Relaxed structures: F-43m AgI(110) on I-42d CuInSe2(110)

3 cells of AgI(110) on 2 of CuInSe2(110), with [1-1-2] along [1-10]; the film is strained by +3.0% and +2.6% in the plane and −3.6% along its normal. The learned potential PET-MAD placed the film on the substrate, for up to three pairs of terminations. DFT then relaxed up to 6 Å on each side of the interface, with the rest of the substrate held and the rest of the film rigid, and the same atoms of each slab alone.

The interface (24 Ag, 22 Cu, 24 I, 22 In and 44 Se atoms), relaxed in r2SCAN+rVV10:
136
Lattice="4.7131 6.689 0 -9.4933 6.689 0 0 0 51.2" pbc="T T F"
Se -6.941 7.616 6.559
Se 0.162 7.616 6.559
Se -2.388 4.078 6.726
Se -4.778 10.767 6.726
In -9.012 6.515 7.43
In -1.908 6.515 7.43
Cu -6.826 9.763 7.447
Cu 0.277 9.763 7.447
Cu -6.184 6.815 8.668
Cu 0.919 6.815 8.668
Se -5.91 4.343 8.771
Se 1.193 4.343 8.771
In -1.187 3.265 8.873
In -3.577 9.954 8.873
Se -3.761 7.378 9.003
Se 3.342 7.378 9.003
Se -7.209 7.451 10.772
Se -0.106 7.451 10.772
In -4.744 3.377 10.895
In 2.359 3.377 10.895
Cu -2.399 6.683 10.879
Cu 4.705 6.683 10.879
Se -2.302 4.273 11.029
Se -4.692 10.962 11.029
Se -1.115 0.937 12.82
Se -3.506 7.626 12.82
Cu -1.195 3.345 12.943
In -5.942 6.689 12.943
In 1.161 6.689 12.943
Cu -3.585 10.034 12.943
Se 1.099 4.08 13.067
Se -1.291 10.769 13.067
Se -2.453 4.08 14.865
Se -4.843 10.769 14.865
In 0 0 14.989
Cu -4.747 3.344 14.989
Cu 2.357 3.344 14.989
In -2.39 6.689 14.989
Se -7.057 7.626 15.113
Se 0.046 7.626 15.113
Se -5.862 4.282 16.911
Se 1.241 4.282 16.911
In -1.195 3.345 17.035
Cu -5.942 6.689 17.035
Cu 1.161 6.689 17.035
In -3.585 10.034 17.035
Se -3.648 7.424 17.158
Se 3.455 7.424 17.158
Se -7.199 7.424 18.957
Se -0.096 7.424 18.957
Cu 0 0 19.08
In -4.747 3.344 19.08
In 2.357 3.344 19.08
Cu -2.39 6.689 19.08
Se -2.31 4.282 19.204
Se -4.701 10.971 19.204
Se -1.115 0.937 21.002
Se -3.506 7.626 21.002
Cu -1.195 3.345 21.126
In -5.942 6.689 21.126
In 1.161 6.689 21.126
Cu -3.585 10.034 21.126
Se 1.099 4.08 21.25
Se -1.291 10.769 21.25
Se -2.461 4.085 23.047
Se -4.834 10.736 23.065
In -4.752 13.348 23.144
Cu -4.749 3.369 23.174
Cu 2.365 3.356 23.16
In -2.395 6.7 23.194
Se -7.048 7.65 23.278
Se 0.038 7.661 23.272
Se -5.933 4.359 25.026
Se 1.186 4.363 24.997
In -1.208 3.327 25.215
Cu -5.894 6.747 25.187
Cu 1.157 6.763 25.2
Se 3.48 7.397 25.307
In -3.615 10.019 25.275
Se -3.59 7.398 25.43
Cu -9.15 6.452 26.791
In -0.003 9.951 27.017
In 2.33 3.486 27.133
Cu -2.153 6.451 27.12
Se -7.086 7.586 27.126
Se 0.033 7.424 27.18
Se -2.302 4.086 27.431
Se -4.703 10.912 27.486
Ag -5.38 7.292 29.047
Ag -8.164 6.489 29.34
I 1.025 4.475 29.403
Ag 1.358 7.507 29.407
I -1.528 10.908 29.41
I -2.74 6.72 29.771
Ag -3.554 4.154 30.711
I -0.715 0.71 30.91
Ag 1.244 2.615 31.562
Ag -2.662 9.104 31.631
I -5.593 8.371 31.704
I 0.191 8.292 31.827
I -2.969 4.634 33.553
I 1.766 4.634 33.553
Ag -5.338 6.202 33.554
Ag -0.603 6.202 33.554
Ag 4.133 6.202 33.554
I -2.992 11.323 33.553
I -0.59 1.289 35.773
Ag -2.959 2.858 35.774
Ag 1.776 2.858 35.774
I -5.348 7.978 35.773
I -0.613 7.978 35.773
Ag -2.982 9.547 35.774
I -2.969 4.634 37.992
I 1.766 4.634 37.992
Ag -5.338 6.202 37.994
Ag -0.603 6.202 37.994
Ag 4.133 6.202 37.994
I -2.992 11.323 37.992
I -0.59 1.289 40.213
Ag -2.959 2.858 40.214
Ag 1.776 2.858 40.214
I -5.348 7.978 40.213
I -0.613 7.978 40.213
Ag -2.982 9.547 40.214
I -3.049 4.736 42.372
I 1.687 4.736 42.372
I -3.071 11.425 42.372
Ag -5.511 6.323 42.6
Ag -0.776 6.323 42.6
Ag 3.96 6.323 42.6
Ag -2.383 2.13 43.326
Ag -7.141 8.819 43.326
Ag -2.406 8.819 43.326
I -0.047 1.393 44.638
I -4.805 8.082 44.638
I -0.07 8.082 44.638

The strained slab of F-43m AgI(110) alone (24 Ag and 24 I atoms), relaxed in r2SCAN+rVV10:
48
Lattice="4.7131 6.689 0 -9.4933 6.689 0 0 0 28.8" pbc="T T F"
I 1.308 4.736 6.644
I -3.431 4.717 6.656
I -3.454 11.412 6.657
Ag -5.831 5.476 7.965
Ag -1.098 5.478 7.954
Ag 3.638 5.492 7.963
Ag -2.687 2.974 8.691
Ag 2.058 2.992 8.68
Ag -2.713 9.666 8.688
I -0.419 1.394 8.936
I -5.186 8.077 8.93
I -0.453 8.072 8.931
I -2.996 4.614 11.071
I 1.739 4.614 11.071
Ag -5.365 6.182 11.073
Ag -0.63 6.182 11.073
Ag 4.106 6.182 11.073
I -3.019 11.303 11.071
I -0.617 1.269 13.291
Ag -2.986 2.838 13.293
Ag 1.749 2.838 13.293
I -5.375 7.958 13.291
I -0.64 7.958 13.291
Ag -3.009 9.527 13.293
I -2.996 4.614 15.511
I 1.739 4.614 15.511
Ag -5.365 6.182 15.513
Ag -0.63 6.182 15.513
Ag 4.106 6.182 15.513
I -3.019 11.303 15.511
I -0.617 1.269 17.731
Ag -2.986 2.838 17.733
Ag 1.749 2.838 17.733
I -5.375 7.958 17.731
I -0.64 7.958 17.731
Ag -3.009 9.527 17.733
I -3.076 4.716 19.891
I 1.66 4.716 19.891
I -3.098 11.405 19.891
Ag -5.538 6.303 20.118
Ag -0.803 6.303 20.118
Ag 3.933 6.303 20.118
Ag -2.41 2.11 20.844
Ag -7.168 8.799 20.844
Ag -2.433 8.799 20.844
I -0.074 1.373 22.156
I -4.832 8.062 22.156
I -0.097 8.062 22.156
